Relaxed structures from a DFT study of Zn on Ga's site at the As core of the 90° Shockley partial in GaAs (F-43m)

They can include metastable forms and reference structures, such as a clean host or a free molecule. Learned potentials proposed many of the starting structures, and made any amorphous part.

The defect in the dipole's cell (As288Ga287Zn, net moment 1 μB), relaxed in r2SCAN:
576
Lattice="19.6274 -19.6999 0.0151 21.968 19.6999 -0.0305 0 0 16.0337" pbc="T T T"
As 15.679 -13.53 0.009
As 22.622 -13.536 0.005
Ga 17.998 -12.709 0.009
As 10.981 -10.249 0.018
As 17.968 -10.248 0.006
Ga 20.287 -9.432 0.004
As 20.323 -6.974 0.005
As 27.204 -6.988 0.001
Ga 22.64 -6.151 0.002
Ga 29.508 -6.188 0.021
Ga 8.597 -6.12 0.015
Ga 15.702 -6.14 0
As 8.505 -3.659 0.015
As 22.76 -3.693 0
As 29.571 -3.739 0.021
Ga 3.81 -2.868 0.011
Ga 18.189 -2.869 0.001
Ga 25.081 -2.863 -0.004
As 18.527 -0.424 0
Ga 1.106 0.42 0.014
As 35.44 2.831 0.008
As 21.146 2.871 -0.004
As 14.357 3.001 -0.007
Ga 23.482 3.704 -0.004
Ga 37.747 3.71 -0.016
Ga 16.645 3.752 -0.002
As 30.604 6.109 0.024
As 16.712 6.186 0.006
As 23.588 6.161 -0.002
Ga 19.008 6.992 -0.002
Ga 25.921 6.971 0.003
Ga 32.939 6.96 -0.001
As 12.134 9.413 -0.011
As 19.025 9.438 0.003
As 25.951 9.435 -0.003
Ga 14.429 10.213 0.029
Ga 21.323 10.264 -0.006
Ga 28.276 10.259 0.009
As 21.281 12.72 -0.01
As 28.248 12.726 -0.008
Ga 16.685 13.467 -0.01
Ga 23.584 13.542 -0.014
As 23.473 15.999 -0.024
Ga 18.843 16.8 -0.022
As 3.455 -0.415 0.068
Ga 7.9 0.414 0.062
Ga 30.618 3.62 0.108
As 14.4 12.651 0.074
Ga 31.882 -2.972 0.214
Ga 13.894 0.619 0.257
As 32.397 -0.599 0.747
Ga 11.634 0.615 1.316
As 34.715 -0.622 1.717
Ga 12.177 -6.055 1.944
As 12.237 -3.569 1.856
Ga 24.328 0.422 1.933
As 10.969 2.934 1.898
Ga 8.703 7.016 1.947
As 16.979 -16.816 2.007
Ga 19.281 -15.984 2.012
As 19.168 -13.532 2.01
As 26.045 -13.502 1.988
Ga 14.471 -12.735 2.013
Ga 21.471 -12.713 2.007
As 14.47 -10.254 2.007
As 21.437 -10.259 2.006
As 28.307 -10.255 1.99
Ga 30.616 -9.5 2.003
Ga 9.818 -9.392 2.027
Ga 16.802 -9.429 2.013
Ga 23.739 -9.433 2.006
As 30.605 -7.076 2.01
As 16.841 -6.961 2.018
As 23.766 -6.983 2.005
As 9.828 -6.898 2.014
Ga 19.178 -6.151 2.011
Ga 26.071 -6.175 2.001
As 5.023 -3.671 2.023
As 19.304 -3.691 2.016
As 26.161 -3.726 1.998
Ga 35.091 -3.033 2.008
Ga 21.643 -2.858 2.002
Ga 28.455 -2.911 2.01
Ga 14.678 -2.815 1.98
As 28.83 -0.496 1.954
As 21.968 -0.411 1.984
Ga 17.494 0.421 2.027
Ga 39.268 0.431 1.969
As 4.237 2.875 1.997
As 17.718 2.874 2.004
As 24.646 2.869 1.987
Ga 34.121 3.59 2.007
Ga 20.026 3.7 2.003
Ga 27.029 3.659 1.998
Ga 6.489 3.76 1.96
Ga 13.214 3.824 1.973
As 27.096 6.134 2
As 34.112 6.09 1.991
As 13.271 6.24 2.003
As 20.132 6.155 2.003
Ga 29.445 6.941 2.039
Ga 15.577 6.987 2.011
Ga 22.442 6.985 2.002
As 15.582 9.421 2.026
As 22.475 9.444 2
As 29.464 9.432 2.012
Ga 17.872 10.243 2.008
Ga 24.79 10.268 2
As 17.831 12.689 2.006
As 24.762 12.731 1.994
Ga 20.115 13.525 1.995
Ga 27.079 13.566 1.999
As 20.003 15.979 1.982
Ga 22.282 16.816 1.978
As 21.962 19.274 1.979
Ga 32.884 -6.277 2.119
Ga 7.343 -2.799 2.06
As 15.195 -0.401 2.062
Ga 4.641 0.429 2.059
As 31.742 2.76 2.123
As 7.028 -0.344 2.199
As 32.834 -3.85 2.252
Zn 31.041 0.422 2.498
As 11.757 -0.363 3.651
Ga 11.18 -2.758 3.914
As 38.065 -0.427 3.909
Ga 27.657 0.382 3.875
Ga 35.664 0.409 3.851
Ga 9.858 3.809 3.928
As 9.847 6.237 3.944
As 20.437 -16.822 4.014
Ga 22.726 -15.989 4.017
As 15.674 -13.543 4.011
As 22.616 -13.541 4.012
Ga 17.994 -12.719 4.012
Ga 24.907 -12.717 4.007
As 10.983 -10.259 4.025
As 17.97 -10.259 4.012
As 24.865 -10.274 4.008
Ga 27.16 -9.474 3.999
Ga 13.304 -9.387 4.004
Ga 20.288 -9.44 4.01
As 20.326 -6.983 4.01
As 27.158 -7.044 4.006
As 13.324 -6.897 3.983
Ga 29.467 -6.321 4.013
Ga 22.639 -6.154 4.007
Ga 15.68 -6.11 4.019
Ga 8.672 -6.009 4.025
As 29.452 -3.913 3.998
As 36.232 -3.766 4.029
As 22.757 -3.699 4.004
As 15.776 -3.642 4.029
As 8.696 -3.499 4.028
Ga 3.784 -2.88 4.016
Ga 25.074 -2.875 3.996
Ga 18.159 -2.85 4.017
As 3.447 -0.424 4.015
As 25.345 -0.425 3.974
Ga 1.125 0.424 3.992
Ga 20.87 0.422 4.019
As 28.17 2.814 4.018
As 14.29 2.878 3.96
As 21.158 2.872 4.003
As 35.407 2.858 3.983
As 7.574 2.997 3.987
Ga 16.587 3.69 4.003
Ga 23.496 3.699 3.994
Ga 37.741 3.696 3.973
As 16.684 6.143 4.013
As 23.601 6.162 4
Ga 32.94 6.946 4.002
Ga 12.138 7.022 4.005
Ga 18.986 6.963 4.006
Ga 25.935 6.982 4
As 12.129 9.447 4.01
As 19.013 9.415 4.007
As 25.972 9.455 4
Ga 14.439 10.201 4.038
Ga 21.312 10.251 4.004
Ga 28.303 10.298 4.008
As 21.272 12.707 3.998
As 28.306 12.784 3.997
Ga 16.686 13.486 4.018
Ga 23.573 13.531 3.994
As 23.455 15.987 3.984
Ga 18.844 16.823 3.977
As 18.515 -0.406 4.07
Ga 14.058 0.41 4.052
Ga 30.603 3.605 4.098
As 30.6 6.099 4.072
As 14.419 12.627 4.077
Ga 31.649 -3.003 4.268
Ga 8.06 0.61 4.273
As 31.123 -0.616 4.787
Ga 10.315 0.608 5.338
As 28.83 -0.629 5.769
As 34.765 -0.479 5.918
Ga 39.243 0.42 5.919
As 10.943 2.928 5.91
As 16.956 -16.824 6.011
Ga 19.266 -15.995 6.016
As 19.158 -13.54 6.019
As 26.044 -13.501 6.024
Ga 14.503 -12.705 6.015
Ga 21.465 -12.721 6.018
As 21.429 -10.267 6.017
As 28.309 -10.257 6.003
As 14.483 -10.235 6.004
Ga 30.611 -9.478 6.031
Ga 9.818 -9.396 6.028
Ga 16.814 -9.424 6.013
Ga 23.731 -9.443 6.01
As 30.604 -7.052 6.039
As 16.853 -6.963 6.009
As 23.753 -6.995 6.013
As 9.828 -6.903 6.027
Ga 19.186 -6.152 6.012
Ga 26.058 -6.203 6.011
Ga 12.173 -6.056 6.007
As 26.121 -3.76 6.013
As 5 -3.699 6.012
As 19.313 -3.696 6.009
As 12.227 -3.566 6.004
Ga 28.42 -3.03 5.988
Ga 21.651 -2.864 6.009
Ga 35.071 -2.94 6.015
Ga 7.309 -2.821 6.012
As 21.98 -0.417 6.017
Ga 4.476 0.426 6.045
Ga 24.305 0.435 5.995
As 4.233 2.883 6.008
As 17.699 2.867 6.011
As 24.629 2.879 6.006
Ga 13.235 3.723 5.972
Ga 20.021 3.689 6.004
Ga 26.995 3.687 5.989
Ga 34.23 3.68 6.031
Ga 6.497 3.762 6.017
As 20.127 6.148 6.009
As 34.153 6.148 6.006
As 13.258 6.168 5.992
As 27.083 6.153 6.011
Ga 8.708 7.007 5.965
Ga 15.558 6.964 6.018
Ga 22.441 6.974 6.003
Ga 29.426 6.971 6.044
As 15.575 9.404 6.038
As 22.472 9.434 6.005
As 29.457 9.45 6.021
Ga 17.87 10.223 6.011
Ga 24.788 10.254 6.003
As 17.839 12.667 6.009
As 24.753 12.715 5.997
Ga 20.116 13.53 6
Ga 27.068 13.544 5.995
As 20.004 15.988 5.985
Ga 22.285 16.825 5.987
As 21.973 19.285 5.96
Ga 32.901 -6.288 6.095
Ga 14.639 -2.786 6.056
As 6.765 -0.406 6.095
Ga 17.329 0.424 6.069
As 31.91 2.813 6.145
As 32.863 -3.861 6.173
As 14.932 -0.335 6.196
Ga 32.523 0.414 6.467
As 10.193 -0.391 7.655
Ga 10.82 -2.784 7.915
As 25.501 -0.421 7.942
Ga 27.902 0.406 7.891
Ga 35.924 0.387 7.87
Ga 9.872 3.777 7.928
As 20.431 -16.823 8.022
Ga 22.721 -15.991 8.024
As 15.678 -13.532 8.024
As 22.622 -13.536 8.022
Ga 17.997 -12.71 8.026
Ga 24.904 -12.676 8.016
As 10.98 -10.255 8.036
As 17.968 -10.249 8.023
As 24.879 -10.234 8.016
Ga 13.312 -9.419 8.013
Ga 20.287 -9.433 8.022
Ga 27.183 -9.434 8.007
As 20.323 -6.974 8.022
As 27.203 -6.988 8.017
As 13.353 -6.943 7.99
Ga 22.641 -6.151 8.019
Ga 29.508 -6.197 8.037
Ga 8.597 -6.12 8.032
Ga 15.701 -6.142 8.017
As 36.225 -3.795 8.001
As 8.505 -3.66 8.032
As 15.828 -3.684 8.013
As 22.761 -3.692 8.019
As 29.564 -3.743 8.031
Ga 3.81 -2.868 8.027
Ga 18.188 -2.869 8.018
Ga 25.083 -2.863 8.011
As 18.528 -0.424 8.018
As 38.226 -0.437 7.96
Ga 1.107 0.42 8.027
Ga 20.853 0.423 8.002
As 28.19 2.849 7.981
As 35.445 2.824 8.015
As 7.627 2.887 7.998
As 21.147 2.871 8.013
As 14.357 3.001 8.009
Ga 23.483 3.705 8.008
Ga 37.752 3.708 8.001
Ga 16.645 3.752 8.015
As 30.602 6.102 8.044
As 9.841 6.208 7.964
As 16.712 6.186 8.022
As 23.587 6.161 8.014
Ga 12.14 6.984 7.995
Ga 19.008 6.991 8.014
Ga 25.92 6.97 8.016
Ga 32.939 6.952 8.012
As 12.134 9.412 8.005
As 19.025 9.437 8.019
As 25.95 9.434 8.014
Ga 14.432 10.206 8.044
Ga 21.323 10.264 8.009
Ga 28.275 10.259 8.026
As 21.282 12.72 8.005
As 28.247 12.726 8.009
Ga 16.687 13.465 8.007
Ga 23.584 13.542 8.002
As 23.474 15.999 7.991
Ga 18.846 16.798 7.993
As 3.455 -0.415 8.083
Ga 7.9 0.414 8.079
Ga 30.595 3.612 8.091
As 14.404 12.642 8.087
Ga 31.877 -3.016 8.234
Ga 13.893 0.619 8.273
As 32.438 -0.629 8.755
Ga 11.633 0.615 9.332
As 34.734 -0.62 9.758
As 12.237 -3.57 9.872
As 10.969 2.934 9.915
As 16.983 -16.816 10.024
Ga 19.285 -15.983 10.028
As 19.169 -13.531 10.026
As 26.045 -13.503 10.005
Ga 14.468 -12.747 10.03
Ga 21.473 -12.711 10.024
As 14.465 -10.263 10.024
As 21.439 -10.257 10.023
As 28.307 -10.256 10.007
Ga 30.617 -9.505 10.02
Ga 9.817 -9.395 10.044
Ga 16.799 -9.434 10.03
Ga 23.741 -9.43 10.023
As 30.607 -7.08 10.027
As 16.839 -6.965 10.035
As 23.77 -6.979 10.022
As 9.828 -6.9 10.031
Ga 19.176 -6.153 10.028
Ga 26.076 -6.172 10.019
Ga 12.176 -6.056 9.961
As 5.023 -3.671 10.04
As 19.304 -3.692 10.034
As 26.167 -3.716 10.016
Ga 35.106 -3.04 10.026
Ga 21.643 -2.858 10.02
Ga 28.474 -2.932 10.033
Ga 14.677 -2.816 9.997
As 28.79 -0.476 9.968
As 21.969 -0.41 10.002
Ga 17.492 0.421 10.043
Ga 24.328 0.424 9.95
Ga 39.275 0.432 9.98
As 4.237 2.875 10.013
As 17.718 2.874 10.021
As 24.642 2.871 10.004
Ga 34.153 3.566 10.022
Ga 20.027 3.701 10.019
Ga 27.02 3.663 10.014
Ga 6.489 3.76 9.977
Ga 13.214 3.823 9.989
As 27.092 6.135 10.017
As 34.1 6.071 10.009
As 13.271 6.24 10.02
As 20.131 6.155 10.019
Ga 8.703 7.015 9.964
Ga 15.578 6.985 10.028
Ga 22.442 6.986 10.018
As 15.583 9.418 10.043
As 22.474 9.444 10.017
As 29.463 9.429 10.029
Ga 17.873 10.241 10.024
Ga 24.79 10.267 10.017
As 17.833 12.687 10.022
As 24.761 12.73 10.01
Ga 20.117 13.524 10.011
Ga 27.078 13.567 10.015
As 20.005 15.977 9.997
Ga 22.285 16.815 9.994
As 21.966 19.273 9.994
Ga 32.892 -6.301 10.134
Ga 7.343 -2.799 10.077
As 15.194 -0.401 10.079
Ga 4.641 0.429 10.075
Ga 29.441 6.938 10.056
As 7.028 -0.344 10.216
As 31.707 2.769 10.153
As 32.854 -3.873 10.261
Ga 31.037 0.39 10.481
As 11.756 -0.364 11.667
Ga 11.179 -2.758 11.931
As 38.085 -0.429 11.925
Ga 27.652 0.399 11.929
Ga 35.698 0.413 11.891
Ga 9.858 3.808 11.945
As 20.439 -16.822 12.031
Ga 22.727 -15.989 12.034
As 15.675 -13.543 12.03
As 22.617 -13.54 12.029
Ga 17.996 -12.718 12.029
Ga 24.907 -12.717 12.024
As 10.981 -10.264 12.041
As 17.97 -10.258 12.029
As 24.865 -10.273 12.025
Ga 27.161 -9.474 12.016
Ga 13.303 -9.391 12.021
Ga 20.289 -9.439 12.027
As 20.327 -6.982 12.027
As 27.159 -7.043 12.024
As 13.323 -6.9 11.999
Ga 29.47 -6.331 12.031
Ga 22.641 -6.152 12.024
Ga 15.679 -6.112 12.036
Ga 8.671 -6.009 12.041
As 29.459 -3.918 12.023
As 36.239 -3.77 12.049
As 22.76 -3.697 12.021
As 15.775 -3.644 12.046
As 8.695 -3.499 12.044
Ga 3.784 -2.88 12.033
Ga 18.158 -2.85 12.033
Ga 25.078 -2.875 12.019
As 3.449 -0.423 12.031
As 25.347 -0.422 11.992
Ga 1.127 0.425 12.008
Ga 20.867 0.423 12.035
As 28.155 2.825 12.044
As 14.29 2.878 11.977
As 21.158 2.872 12.02
As 35.417 2.856 12.01
As 7.574 2.997 12.004
Ga 16.587 3.69 12.02
Ga 23.495 3.701 12.014
Ga 37.751 3.698 11.991
As 16.684 6.143 12.031
As 9.847 6.236 11.961
As 23.6 6.163 12.017
Ga 32.941 6.939 12.024
Ga 12.139 7.021 12.021
Ga 18.986 6.963 12.023
Ga 25.933 6.982 12.02
As 12.13 9.445 12.028
As 19.013 9.414 12.024
As 25.972 9.454 12.017
Ga 21.312 10.25 12.021
Ga 28.302 10.298 12.024
As 21.273 12.706 12.016
As 28.305 12.784 12.013
Ga 16.69 13.482 12.035
Ga 23.574 13.531 12.011
As 23.456 15.986 12.001
Ga 18.851 16.818 11.995
As 18.513 -0.406 12.086
Ga 14.057 0.41 12.069
As 30.598 6.094 12.089
Ga 14.441 10.195 12.056
As 14.424 12.621 12.097
Ga 30.581 3.603 12.158
Ga 31.669 -3.042 12.266
Ga 8.059 0.61 12.29
As 31.156 -0.639 12.797
Ga 10.315 0.608 13.355
As 28.852 -0.62 13.794
As 34.783 -0.481 13.932
Ga 39.252 0.422 13.94
As 10.943 2.928 13.927
As 16.959 -16.823 14.031
Ga 19.268 -15.994 14.034
As 19.16 -13.539 14.036
As 26.044 -13.501 14.041
Ga 14.504 -12.705 14.035
Ga 21.466 -12.72 14.035
As 21.431 -10.265 14.034
As 28.309 -10.257 14.02
As 14.483 -10.235 14.022
Ga 30.611 -9.479 14.048
Ga 9.817 -9.396 14.045
Ga 16.814 -9.424 14.031
Ga 23.733 -9.441 14.027
As 16.852 -6.963 14.026
As 23.756 -6.992 14.03
As 9.827 -6.903 14.043
Ga 19.186 -6.152 14.029
Ga 26.062 -6.2 14.031
Ga 12.173 -6.056 14.023
As 26.13 -3.755 14.031
As 5 -3.699 14.029
As 19.313 -3.696 14.025
As 12.226 -3.566 14.02
Ga 28.433 -3.026 14.014
Ga 21.65 -2.864 14.026
Ga 35.075 -2.942 14.033
Ga 7.309 -2.821 14.029
As 21.978 -0.417 14.031
Ga 24.301 0.436 14.016
As 4.233 2.883 14.025
As 17.699 2.867 14.029
As 24.627 2.88 14.026
Ga 13.235 3.722 13.988
Ga 20.02 3.689 14.022
Ga 26.992 3.687 14.031
Ga 6.497 3.762 14.034
As 20.127 6.148 14.026
As 34.153 6.148 14.027
As 13.258 6.168 14.01
As 27.083 6.153 14.031
Ga 8.708 7.007 13.982
Ga 15.558 6.964 14.036
Ga 22.441 6.975 14.022
As 22.472 9.434 14.023
As 29.457 9.451 14.036
Ga 17.871 10.222 14.029
Ga 24.788 10.254 14.021
As 17.839 12.667 14.028
As 24.753 12.716 14.014
Ga 20.116 13.529 14.018
Ga 27.068 13.544 14.012
As 20.005 15.987 14.005
Ga 22.286 16.824 14.004
As 21.979 19.285 13.977
As 30.604 -7.053 14.058
Ga 32.9 -6.287 14.11
Ga 14.638 -2.786 14.072
As 6.764 -0.406 14.112
Ga 4.475 0.426 14.062
Ga 17.328 0.424 14.086
Ga 34.23 3.681 14.055
Ga 29.426 6.972 14.065
As 15.575 9.404 14.059
As 32.865 -3.859 14.195
As 14.931 -0.335 14.212
As 31.91 2.81 14.172
Ga 32.554 0.416 14.507
As 10.193 -0.391 15.672
Ga 10.82 -2.784 15.931
Ga 35.929 0.393 15.892
Ga 9.872 3.778 15.945
As 20.431 -16.823 16.04
Ga 22.72 -15.991 16.042
Ga 24.904 -12.676 16.033
As 24.879 -10.234 16.033
Ga 13.313 -9.415 16.03
Ga 27.183 -9.432 16.024
As 13.354 -6.94 16.006
As 36.222 -3.794 16.023
As 15.828 -3.683 16.029
As 25.497 -0.423 15.953
As 38.229 -0.435 15.975
Ga 20.853 0.423 16.018
Ga 27.901 0.397 15.96
As 28.204 2.844 16.006
As 7.627 2.887 16.015
As 9.841 6.209 15.981
Ga 12.14 6.985 16.012
